Relaxed structures from a DFT study of Sc on C's site at the coherent twin boundary on (111) in C (Fd-3m)

They can include metastable forms and reference structures, such as a clean host or a free molecule. Learned potentials proposed many of the starting structures, and made any amorphous part.

A guest at one site (C431Sc, charge -1), relaxed in r2SCAN:
432
Lattice="7.5515 -4.3599 0 0 8.7197 0 0 0 37.0507" pbc="T T T"
C 6.292 -2.18 1.487
C 0.002 0.001 1.484
C 2.517 0 1.49
C 5.032 0.001 1.484
C 7.55 0 1.487
C 1.258 2.179 1.49
C 3.775 2.179 1.49
C 6.294 2.18 1.487
C 2.517 4.357 1.484
C 5.035 4.36 1.487
C 1.258 6.538 1.487
C 3.775 6.538 1.487
C 5.034 -2.907 2.002
C 1.258 -0.727 2
C 3.776 -0.727 2
C 6.287 -0.724 1.996
C 0 1.453 2
C 2.517 1.453 2.006
C 5.034 1.453 2
C 1.258 3.633 2
C 3.776 3.633 2
C 6.298 3.636 1.996
C 0 5.813 2.002
C 2.517 5.807 1.996
C 5.034 -2.907 3.542
C 7.549 -2.905 3.539
C 3.775 -0.73 3.539
C 6.285 -0.722 3.53
C 2.517 1.453 3.549
C 5.036 1.455 3.539
C 1.255 3.634 3.539
C 3.779 3.634 3.539
C 6.301 3.637 3.53
C 0 5.813 3.542
C 2.517 5.804 3.53
C 1.259 7.99 3.539
C 7.535 -1.444 4.036
C 5.051 2.916 4.036
C 2.517 7.247 4.036
C 6.295 -3.631 4.054
C 5.031 -1.453 4.054
C 1.257 0.725 4.06
C 3.777 0.725 4.06
C 6.29 0.729 4.054
C 2.517 2.908 4.06
C 1.257 5.083 4.054
C 3.776 5.083 4.054
C 0.003 7.267 4.054
C 6.293 -3.629 5.599
C 5.03 -1.455 5.599
C 7.529 -1.441 5.558
C 1.253 0.723 5.602
C 3.78 0.723 5.602
C 6.292 0.731 5.599
C 2.517 2.912 5.602
C 5.056 2.919 5.558
C 1.255 5.083 5.599
C 3.779 5.083 5.599
C 2.517 7.241 5.558
C 0.004 7.264 5.599
C 6.282 -2.176 6.11
C 2.517 -0.051 6.088
C 0 0 6.118
C 5.034 0 6.118
C 7.542 0.007 6.11
C 1.215 2.205 6.088
C 3.819 2.205 6.088
C 6.303 2.184 6.11
C 2.517 4.359 6.118
C 5.043 4.367 6.11
C 1.257 6.528 6.11
C 3.777 6.528 6.11
C 2.517 -0.298 7.544
C 1.001 2.328 7.544
C 4.033 2.328 7.544
C 6.251 -2.175 7.672
C 0.004 0.002 7.664
C 5.03 0.002 7.664
C 7.526 0.033 7.672
C 6.334 2.185 7.672
C 2.517 4.354 7.664
C 5.059 4.393 7.672
C 1.242 6.501 7.672
C 3.792 6.501 7.672
C 5.034 -2.907 8.184
C 7.506 -2.879 8.168
C 3.774 -0.78 8.168
C 6.279 -0.719 8.187
C 5.079 1.481 8.168
C 6.306 3.641 8.187
C 1.212 3.658 8.168
C 3.822 3.658 8.168
C 0 5.813 8.184
C 2.517 5.797 8.187
C 1.26 7.94 8.168
Sc 2.517 1.453 8.3
C 5.034 -2.907 9.766
C 1.265 -0.729 9.77
C 3.769 -0.729 9.77
C 6.289 -0.725 9.763
C 0.001 1.46 9.77
C 5.033 1.46 9.77
C 1.253 3.628 9.77
C 3.781 3.628 9.77
C 6.297 3.635 9.763
C 0 5.813 9.766
C 2.517 5.808 9.763
C 2.517 1.453 10.175
C 6.293 -2.178 10.287
C 0.002 0.001 10.278
C 5.032 0.001 10.278
C 7.549 -0.002 10.287
C 6.293 2.182 10.287
C 2.517 4.357 10.278
C 5.037 4.358 10.287
C 1.261 6.538 10.287
C 3.773 6.538 10.287
C 2.517 -0.015 10.366
C 1.246 2.187 10.366
C 3.788 2.187 10.366
C 6.29 -2.177 11.838
C 0 0 11.834
C 5.034 0 11.834
C 7.547 0.001 11.838
C 6.296 2.183 11.838
C 2.517 4.359 11.834
C 5.038 4.361 11.838
C 1.26 6.535 11.838
C 3.775 6.535 11.838
C 2.517 -0.04 11.884
C 1.225 2.199 11.884
C 3.81 2.199 11.884
C 6.293 -3.631 12.348
C 5.032 -1.454 12.348
C 6.292 0.728 12.348
C 1.257 5.084 12.348
C 3.777 5.084 12.348
C 0.002 7.266 12.348
C 7.535 -1.444 12.38
C 1.251 0.722 12.369
C 3.783 0.722 12.369
C 2.517 2.915 12.369
C 5.051 2.916 12.38
C 2.517 7.247 12.38
C 6.294 -3.632 13.894
C 5.033 -1.454 13.894
C 7.54 -1.447 13.909
C 1.254 0.724 13.902
C 3.78 0.724 13.902
C 6.292 0.727 13.894
C 2.517 2.911 13.902
C 5.045 2.913 13.909
C 1.258 5.085 13.894
C 3.776 5.085 13.894
C 0.001 7.266 13.894
C 2.517 7.253 13.909
C 5.034 -2.907 14.407
C 7.548 -2.905 14.414
C 3.776 -0.731 14.414
C 6.288 -0.724 14.416
C 2.517 1.453 14.41
C 5.037 1.454 14.414
C 1.256 3.635 14.414
C 3.779 3.635 14.414
C 6.298 3.636 14.416
C 0 5.813 14.407
C 2.517 5.807 14.416
C 1.258 7.989 14.414
C 5.034 -2.907 15.948
C 2.517 1.453 15.949
C 0 5.813 15.948
C 7.55 -2.907 15.951
C 3.776 -0.729 15.951
C 6.289 -0.725 15.952
C 5.036 1.453 15.951
C 1.257 3.634 15.951
C 3.777 3.634 15.951
C 6.296 3.635 15.952
C 2.517 5.809 15.952
C 1.258 7.991 15.951
C 6.292 -2.18 16.463
C 0.001 0 16.466
C 2.517 -0.001 16.463
C 5.033 0 16.466
C 7.55 0 16.463
C 1.258 2.18 16.463
C 3.776 2.18 16.463
C 6.294 2.18 16.463
C 2.517 4.358 16.466
C 5.035 4.36 16.463
C 1.258 6.538 16.463
C 3.776 6.538 16.463
C 6.292 -2.18 18.001
C 0.001 0 18.003
C 2.517 -0.001 18.001
C 5.034 0 18.003
C 1.258 2.18 18.001
C 3.776 2.18 18.001
C 6.293 2.18 18.001
C -0.001 4.36 18.001
C 2.517 4.359 18.003
C 5.035 4.36 18.001
C 1.258 6.539 18.001
C 3.776 6.539 18.001
C 6.293 -3.633 18.515
C 2.517 -1.454 18.514
C 5.034 -1.454 18.515
C 1.259 0.726 18.515
C 3.775 0.726 18.515
C 6.293 0.726 18.515
C 0 2.906 18.514
C 2.517 2.906 18.515
C 5.034 2.906 18.514
C 1.258 5.086 18.515
C 3.776 5.086 18.515
C 0 7.266 18.515
C 6.293 -3.634 20.053
C 2.517 -1.454 20.052
C 5.034 -1.454 20.053
C 1.259 0.726 20.053
C 3.775 0.726 20.053
C 6.293 0.726 20.053
C 0 2.906 20.052
C 2.517 2.906 20.053
C 5.034 2.906 20.052
C 1.258 5.086 20.053
C 3.776 5.086 20.053
C 0 7.266 20.053
C 5.034 -2.907 20.565
C 1.259 -0.727 20.565
C 3.776 -0.727 20.565
C 6.293 -0.727 20.565
C 0 1.453 20.565
C 2.517 1.453 20.565
C 5.034 1.453 20.565
C 1.258 3.633 20.565
C 3.776 3.633 20.565
C 6.293 3.633 20.565
C 0 5.813 20.565
C 2.517 5.813 20.565
C 5.034 -2.907 22.103
C 1.259 -0.727 22.103
C 3.776 -0.727 22.103
C 6.293 -0.727 22.103
C 0 1.453 22.103
C 2.517 1.453 22.103
C 5.034 1.453 22.103
C 1.258 3.633 22.103
C 3.776 3.633 22.103
C 6.293 3.633 22.103
C 0 5.813 22.103
C 2.517 5.813 22.103
C 3.776 -2.18 22.616
C 6.293 -2.18 22.616
C 0 0 22.616
C 2.517 0 22.616
C 5.034 0 22.616
C 1.258 2.18 22.616
C 3.776 2.18 22.616
C 6.293 2.18 22.616
C 0 4.359 22.616
C 2.517 4.359 22.616
C 5.034 4.359 22.616
C 1.258 6.539 22.616
C 3.776 -2.18 24.154
C 6.293 -2.18 24.154
C 0 0 24.154
C 2.517 0 24.154
C 5.034 0 24.154
C 1.258 2.18 24.154
C 3.776 2.18 24.154
C 6.293 2.18 24.154
C 0 4.359 24.154
C 2.517 4.359 24.154
C 5.034 4.359 24.154
C 1.258 6.539 24.154
C 6.293 -3.634 24.667
C 2.517 -1.454 24.667
C 5.034 -1.454 24.667
C 1.258 0.726 24.667
C 3.776 0.726 24.667
C 6.293 0.726 24.667
C 0 2.906 24.667
C 2.517 2.906 24.667
C 5.034 2.906 24.667
C 1.258 5.086 24.667
C 3.776 5.086 24.667
C 0 7.266 24.667
C 6.293 -3.634 26.203
C 2.517 -1.454 26.203
C 5.034 -1.454 26.203
C 1.258 0.726 26.203
C 3.776 0.726 26.203
C 6.293 0.726 26.203
C 0 2.906 26.203
C 2.517 2.906 26.203
C 5.034 2.906 26.203
C 1.258 5.086 26.203
C 3.776 5.086 26.203
C 0 7.266 26.203
C 5.034 -2.907 26.72
C 1.258 -0.727 26.72
C 3.776 -0.727 26.72
C 6.293 -0.727 26.72
C 0 1.453 26.72
C 2.517 1.453 26.72
C 5.034 1.453 26.72
C 1.258 3.633 26.72
C 3.776 3.633 26.72
C 6.293 3.633 26.72
C 0 5.813 26.72
C 2.517 5.813 26.72
C 5.034 -2.907 28.282
C 1.258 -0.727 28.282
C 3.776 -0.727 28.282
C 6.293 -0.727 28.282
C 0 1.453 28.282
C 2.517 1.453 28.282
C 5.034 1.453 28.282
C 1.258 3.633 28.282
C 3.776 3.633 28.282
C 6.293 3.633 28.282
C 0 5.813 28.282
C 2.517 5.813 28.282
C 6.293 -3.634 28.798
C 2.517 -1.454 28.798
C 5.034 -1.454 28.798
C 1.258 0.726 28.798
C 3.776 0.726 28.798
C 6.293 0.726 28.798
C 0 2.906 28.798
C 2.517 2.906 28.798
C 5.034 2.906 28.798
C 1.258 5.086 28.798
C 3.776 5.086 28.798
C 0 7.266 28.798
C 6.293 -3.634 30.335
C 2.517 -1.454 30.335
C 5.034 -1.454 30.335
C 1.258 0.726 30.335
C 3.776 0.726 30.335
C 6.293 0.726 30.335
C 0 2.906 30.335
C 2.517 2.906 30.335
C 5.034 2.906 30.335
C 1.258 5.086 30.335
C 3.776 5.086 30.335
C 0 7.266 30.335
C 3.776 -2.18 30.848
C 6.293 -2.18 30.848
C 0 0 30.848
C 2.517 0 30.848
C 5.034 0 30.848
C 1.258 2.18 30.848
C 3.776 2.18 30.848
C 6.293 2.18 30.848
C 0 4.359 30.848
C 2.517 4.359 30.848
C 5.034 4.359 30.848
C 1.258 6.539 30.848
C 3.776 -2.18 32.385
C 6.293 -2.18 32.385
C 0 0 32.386
C 2.517 0 32.385
C 5.034 0 32.386
C 1.258 2.18 32.385
C 3.776 2.18 32.385
C 6.293 2.18 32.385
C 0 4.359 32.385
C 2.517 4.359 32.386
C 5.034 4.359 32.385
C 1.258 6.539 32.385
C 5.034 -2.907 32.898
C 1.258 -0.727 32.898
C 3.775 -0.727 32.898
C 6.293 -0.727 32.898
C 0 1.453 32.898
C 2.517 1.453 32.898
C 5.034 1.453 32.898
C 1.258 3.633 32.898
C 3.776 3.633 32.898
C 6.293 3.633 32.898
C 0 5.813 32.898
C 2.517 5.813 32.898
C 5.034 -2.907 34.436
C 1.258 -0.727 34.436
C 3.775 -0.727 34.436
C 6.293 -0.727 34.436
C 0 1.453 34.436
C 2.517 1.453 34.436
C 5.034 1.453 34.436
C 1.258 3.633 34.436
C 3.776 3.633 34.436
C 6.293 3.633 34.436
C 0 5.813 34.436
C 2.517 5.813 34.436
C 6.293 -3.633 34.949
C 2.517 -1.454 34.949
C 5.034 -1.454 34.949
C 1.259 0.727 34.949
C 3.775 0.727 34.949
C 6.293 0.726 34.949
C 0 2.906 34.949
C 2.517 2.906 34.949
C 5.034 2.906 34.949
C 1.258 5.086 34.949
C 3.776 5.086 34.949
C 0 7.266 34.949
C 6.293 -3.633 36.487
C 2.517 -1.454 36.488
C 5.034 -1.454 36.487
C 1.259 0.727 36.487
C 3.775 0.727 36.487
C 6.292 0.727 36.487
C 0 2.906 36.488
C 2.517 2.906 36.487
C 5.034 2.906 36.488
C 1.258 5.086 36.487
C 3.776 5.086 36.487
C 0 7.266 36.487
C 3.776 -2.181 37
C 6.292 -2.18 37
C 0.001 0 36.998
C 2.517 0 37.001
C 5.033 0 36.998
C 1.259 2.179 37.001
C 3.775 2.179 37.001
C 6.293 2.18 37
C -0.001 4.36 37
C 2.517 4.358 36.998
C 5.034 4.36 37
C 1.258 6.539 37

A guest at one site (C431Sc, charge -1), relaxed in r2SCAN:
432
Lattice="7.5515 -4.3599 0 0 8.7197 0 0 0 37.0507" pbc="T T T"
C 3.773 -2.178 1.495
C 6.292 -2.179 1.497
C 0 0 1.501
C 2.519 0.001 1.497
C 5.035 0 1.5
C 1.26 2.181 1.497
C 3.779 2.182 1.495
C 6.293 2.178 1.497
C 0 4.357 1.495
C 2.517 4.36 1.5
C 5.033 4.361 1.497
C 1.259 6.538 1.497
C 5.028 -2.902 2.004
C 1.261 -0.728 2.011
C 3.776 -0.726 2.013
C 6.293 -0.727 2.013
C 0 1.456 2.011
C 2.524 1.457 2.004
C 5.035 1.453 2.013
C 1.259 3.633 2.013
C 3.776 3.634 2.013
C 6.291 3.632 2.011
C 0 5.805 2.004
C 2.517 5.813 2.013
C 5.025 -2.901 3.537
C 1.264 -0.729 3.549
C 0 1.459 3.549
C 2.527 1.459 3.537
C 6.288 3.631 3.549
C 0 5.802 3.537
C 3.777 -0.726 3.557
C 6.293 -0.726 3.557
C 5.035 1.453 3.557
C 1.26 3.634 3.557
C 3.776 3.634 3.557
C 2.517 5.813 3.557
C 6.269 -3.619 4.044
C 1.283 0.741 4.044
C 0 7.239 4.044
C 2.52 -1.455 4.072
C 5.034 -1.453 4.068
C 3.777 0.727 4.068
C 6.293 0.726 4.068
C 0 2.91 4.072
C 2.518 2.907 4.068
C 5.032 2.905 4.072
C 1.259 5.086 4.068
C 3.776 5.087 4.068
C 6.291 -3.632 5.576
C 2.522 -1.456 5.62
C 5.039 -1.454 5.616
C 1.261 0.728 5.576
C 3.773 0.724 5.616
C 6.292 0.731 5.616
C 0 2.912 5.621
C 2.513 2.906 5.616
C 5.03 2.904 5.621
C 1.26 5.091 5.616
C 3.779 5.083 5.616
C 0 7.264 5.576
C 0 0 5.871
C 3.785 -2.185 6.135
C 6.299 -2.174 6.134
C 2.519 -0.007 6.134
C 5.035 0 6.129
C 1.253 2.186 6.134
C 3.767 2.175 6.135
C 6.286 2.182 6.134
C 0 4.371 6.135
C 2.517 4.36 6.129
C 5.033 4.352 6.134
C 1.266 6.542 6.134
C 3.794 -2.19 7.683
C 6.287 -2.116 7.699
C 2.576 -0.027 7.699
C 5.035 0 7.676
C 6.241 2.143 7.699
C 1.265 2.244 7.699
C 3.758 2.17 7.683
C 4.976 4.333 7.699
C 0 4.381 7.683
C 2.517 4.36 7.676
C 1.312 6.503 7.699
Sc 0 0 7.833
C 5.042 -2.911 8.212
C 3.83 -0.729 8.193
C 6.269 -0.678 8.193
C 2.51 1.449 8.212
C 5.005 1.408 8.193
C 3.722 3.63 8.193
C 1.283 3.681 8.193
C 0 5.822 8.212
C 2.547 5.768 8.193
C 1.586 -0.915 8.337
C 0 1.831 8.337
C 5.966 3.445 8.337
C 5.038 -2.908 9.78
C 1.332 -0.769 9.785
C 3.795 -0.727 9.774
C 6.284 -0.709 9.774
C 5.024 1.437 9.774
C 0 1.538 9.785
C 2.514 1.451 9.78
C 3.757 3.632 9.774
C 6.22 3.591 9.785
C 1.268 3.651 9.774
C 0 5.817 9.78
C 2.528 5.797 9.774
C 3.781 -2.182 10.29
C 6.285 -2.16 10.312
C 0 0 10.259
C 2.539 -0.003 10.311
C 5.035 0 10.299
C 1.267 2.2 10.311
C 3.771 2.177 10.29
C 6.28 2.163 10.312
C 0 4.365 10.29
C 2.517 4.36 10.299
C 5.013 4.357 10.312
C 1.272 6.523 10.311
C 3.776 -2.18 11.836
C 6.287 -2.173 11.841
C 0 0 11.811
C 2.527 0.002 11.841
C 5.035 0 11.841
C 1.265 2.187 11.841
C 3.776 2.18 11.836
C 6.29 2.171 11.841
C 0 4.361 11.836
C 2.517 4.36 11.841
C 5.026 4.362 11.841
C 1.262 6.531 11.841
C 6.292 -3.632 12.341
C 1.26 0.728 12.341
C 0 7.265 12.341
C 2.52 -1.454 12.351
C 5.032 -1.451 12.355
C 3.779 0.728 12.355
C 6.293 0.724 12.355
C 0 2.909 12.351
C 2.52 2.909 12.355
C 5.032 2.905 12.351
C 1.259 5.084 12.355
C 3.773 5.088 12.355
C 6.294 -3.634 13.885
C 2.518 -1.453 13.89
C 5.033 -1.452 13.892
C 1.258 0.726 13.885
C 3.777 0.728 13.892
C 6.293 0.725 13.892
C 0 2.907 13.89
C 2.519 2.907 13.892
C 5.034 2.906 13.89
C 1.259 5.085 13.892
C 3.775 5.088 13.892
C 0 7.268 13.885
C 5.035 -2.906 14.402
C 1.258 -0.726 14.4
C 3.776 -0.726 14.405
C 6.293 -0.727 14.405
C 0 1.453 14.4
C 2.517 1.453 14.402
C 5.035 1.454 14.405
C 1.259 3.633 14.405
C 3.776 3.634 14.405
C 6.294 3.634 14.4
C 0 5.813 14.402
C 2.517 5.813 14.405
C 5.035 -2.907 15.942
C 1.258 -0.726 15.941
C 3.776 -0.726 15.943
C 6.293 -0.727 15.943
C 0 1.453 15.941
C 2.517 1.453 15.942
C 5.035 1.454 15.943
C 1.259 3.633 15.943
C 3.776 3.634 15.943
C 6.294 3.634 15.941
C 0 5.814 15.942
C 2.517 5.814 15.943
C 3.776 -2.18 16.456
C 6.293 -2.18 16.456
C 0 0 16.454
C 2.517 0 16.456
C 5.035 0 16.457
C 1.259 2.18 16.456
C 3.776 2.18 16.456
C 6.293 2.181 16.456
C 0 4.36 16.456
C 2.517 4.36 16.457
C 5.035 4.36 16.456
C 1.259 6.54 16.456
C 3.776 -2.18 17.995
C 6.293 -2.18 17.995
C 0 0 17.994
C 2.517 0 17.995
C 5.035 0 17.995
C 1.259 2.18 17.995
C 3.776 2.18 17.995
C 6.293 2.18 17.995
C 0 4.36 17.995
C 2.517 4.36 17.995
C 5.035 4.36 17.995
C 1.259 6.54 17.995
C 6.293 -3.633 18.508
C 2.517 -1.453 18.508
C 5.035 -1.453 18.508
C 1.259 0.727 18.508
C 3.776 0.727 18.508
C 6.293 0.727 18.508
C 0 2.907 18.508
C 2.517 2.907 18.508
C 5.035 2.907 18.508
C 1.259 5.087 18.508
C 3.776 5.087 18.508
C 0 7.267 18.508
C 6.293 -3.633 20.047
C 2.517 -1.453 20.047
C 5.035 -1.453 20.047
C 1.259 0.727 20.047
C 3.776 0.727 20.047
C 6.293 0.727 20.047
C 0 2.907 20.047
C 2.517 2.907 20.047
C 5.035 2.907 20.047
C 1.259 5.087 20.047
C 3.776 5.087 20.047
C 0 7.267 20.047
C 5.035 -2.906 20.561
C 1.259 -0.726 20.561
C 3.776 -0.727 20.561
C 6.293 -0.726 20.561
C 0 1.453 20.561
C 2.517 1.453 20.561
C 5.035 1.453 20.561
C 1.259 3.633 20.561
C 3.776 3.633 20.561
C 6.293 3.633 20.561
C 0 5.813 20.561
C 2.517 5.813 20.561
C 5.035 -2.906 22.1
C 1.259 -0.726 22.1
C 3.776 -0.726 22.1
C 6.293 -0.726 22.1
C 0 1.453 22.1
C 2.517 1.453 22.1
C 5.035 1.453 22.1
C 1.259 3.633 22.1
C 3.776 3.633 22.1
C 6.293 3.633 22.1
C 0 5.813 22.1
C 2.517 5.813 22.1
C 3.776 -2.18 22.613
C 6.293 -2.18 22.613
C 0 0 22.613
C 2.517 0 22.613
C 5.035 0 22.613
C 1.259 2.18 22.613
C 3.776 2.18 22.613
C 6.293 2.18 22.613
C 0 4.36 22.613
C 2.517 4.36 22.613
C 5.035 4.36 22.613
C 1.259 6.54 22.613
C 3.776 -2.18 24.152
C 6.293 -2.18 24.152
C 0 0 24.152
C 2.517 0 24.152
C 5.035 0 24.152
C 1.259 2.18 24.152
C 3.776 2.18 24.152
C 6.293 2.18 24.152
C 0 4.36 24.152
C 2.517 4.36 24.152
C 5.035 4.36 24.152
C 1.259 6.54 24.152
C 6.293 -3.633 24.665
C 2.517 -1.453 24.665
C 5.035 -1.453 24.665
C 1.259 0.727 24.665
C 3.776 0.727 24.665
C 6.293 0.727 24.665
C 0 2.907 24.665
C 2.517 2.907 24.665
C 5.035 2.907 24.665
C 1.259 5.087 24.665
C 3.776 5.087 24.665
C 0 7.267 24.665
C 6.293 -3.633 26.203
C 2.517 -1.453 26.203
C 5.035 -1.453 26.203
C 1.259 0.727 26.203
C 3.776 0.727 26.203
C 6.293 0.727 26.203
C 0 2.907 26.203
C 2.517 2.907 26.203
C 5.035 2.907 26.203
C 1.259 5.087 26.203
C 3.776 5.087 26.203
C 0 7.267 26.203
C 5.035 -2.906 26.72
C 1.259 -0.726 26.72
C 3.776 -0.726 26.72
C 6.293 -0.726 26.72
C 0 1.453 26.72
C 2.517 1.453 26.72
C 5.035 1.453 26.72
C 1.259 3.633 26.72
C 3.776 3.633 26.72
C 6.293 3.633 26.72
C 0 5.813 26.72
C 2.517 5.813 26.72
C 5.035 -2.906 28.283
C 1.259 -0.726 28.283
C 3.776 -0.726 28.283
C 6.293 -0.726 28.283
C 0 1.453 28.283
C 2.517 1.453 28.283
C 5.035 1.453 28.283
C 1.259 3.633 28.283
C 3.776 3.633 28.283
C 6.293 3.633 28.283
C 0 5.813 28.283
C 2.517 5.813 28.283
C 6.293 -3.633 28.8
C 2.517 -1.453 28.8
C 5.035 -1.453 28.8
C 1.259 0.727 28.8
C 3.776 0.727 28.8
C 6.293 0.727 28.8
C 0 2.907 28.8
C 2.517 2.907 28.8
C 5.035 2.907 28.8
C 1.259 5.087 28.8
C 3.776 5.087 28.8
C 0 7.267 28.8
C 6.293 -3.633 30.338
C 2.517 -1.453 30.338
C 5.035 -1.453 30.338
C 1.259 0.727 30.338
C 3.776 0.727 30.338
C 6.293 0.727 30.338
C 0 2.907 30.338
C 2.517 2.907 30.338
C 5.035 2.907 30.338
C 1.259 5.087 30.338
C 3.776 5.087 30.338
C 0 7.267 30.338
C 3.776 -2.18 30.851
C 6.293 -2.18 30.851
C 0 0 30.851
C 2.517 0 30.851
C 5.035 0 30.851
C 1.259 2.18 30.851
C 3.776 2.18 30.851
C 6.293 2.18 30.851
C 0 4.36 30.851
C 2.517 4.36 30.851
C 5.035 4.36 30.851
C 1.259 6.54 30.851
C 3.776 -2.18 32.39
C 6.293 -2.18 32.39
C 0 0 32.39
C 2.517 0 32.39
C 5.035 0 32.39
C 1.259 2.18 32.39
C 3.776 2.18 32.39
C 6.293 2.18 32.39
C 0 4.36 32.39
C 2.517 4.36 32.39
C 5.035 4.36 32.39
C 1.259 6.54 32.39
C 5.035 -2.906 32.904
C 1.259 -0.726 32.904
C 3.776 -0.726 32.904
C 6.293 -0.727 32.904
C 0 1.453 32.904
C 2.517 1.453 32.904
C 5.035 1.453 32.904
C 1.259 3.633 32.904
C 3.776 3.633 32.904
C 6.293 3.633 32.904
C 0 5.813 32.904
C 2.517 5.813 32.904
C 5.035 -2.906 34.443
C 1.259 -0.726 34.443
C 3.776 -0.726 34.443
C 6.293 -0.727 34.443
C 0 1.453 34.443
C 2.518 1.453 34.443
C 5.035 1.453 34.443
C 1.259 3.633 34.443
C 3.776 3.634 34.443
C 6.293 3.633 34.443
C 0 5.813 34.443
C 2.517 5.813 34.443
C 6.293 -3.633 34.957
C 2.517 -1.453 34.956
C 5.034 -1.453 34.956
C 1.259 0.727 34.957
C 3.776 0.727 34.956
C 6.293 0.727 34.956
C 0 2.906 34.956
C 2.518 2.907 34.956
C 5.035 2.907 34.956
C 1.259 5.086 34.956
C 3.776 5.087 34.956
C 0 7.267 34.957
C 6.293 -3.633 36.497
C 2.517 -1.453 36.494
C 5.034 -1.453 36.496
C 1.259 0.727 36.497
C 3.777 0.727 36.496
C 6.293 0.726 36.496
C 0 2.906 36.494
C 2.518 2.907 36.496
C 5.035 2.907 36.494
C 1.259 5.086 36.496
C 3.775 5.087 36.496
C 0 7.266 36.497
C 3.774 -2.179 37.007
C 6.293 -2.179 37.009
C 0 0 37.011
C 2.518 0 37.009
C 5.035 0 37.01
C 1.259 2.181 37.009
C 3.778 2.181 37.007
C 6.293 2.179 37.009
C 0 4.358 37.007
C 2.517 4.36 37.01
C 5.034 4.36 37.009
C 1.259 6.539 37.009
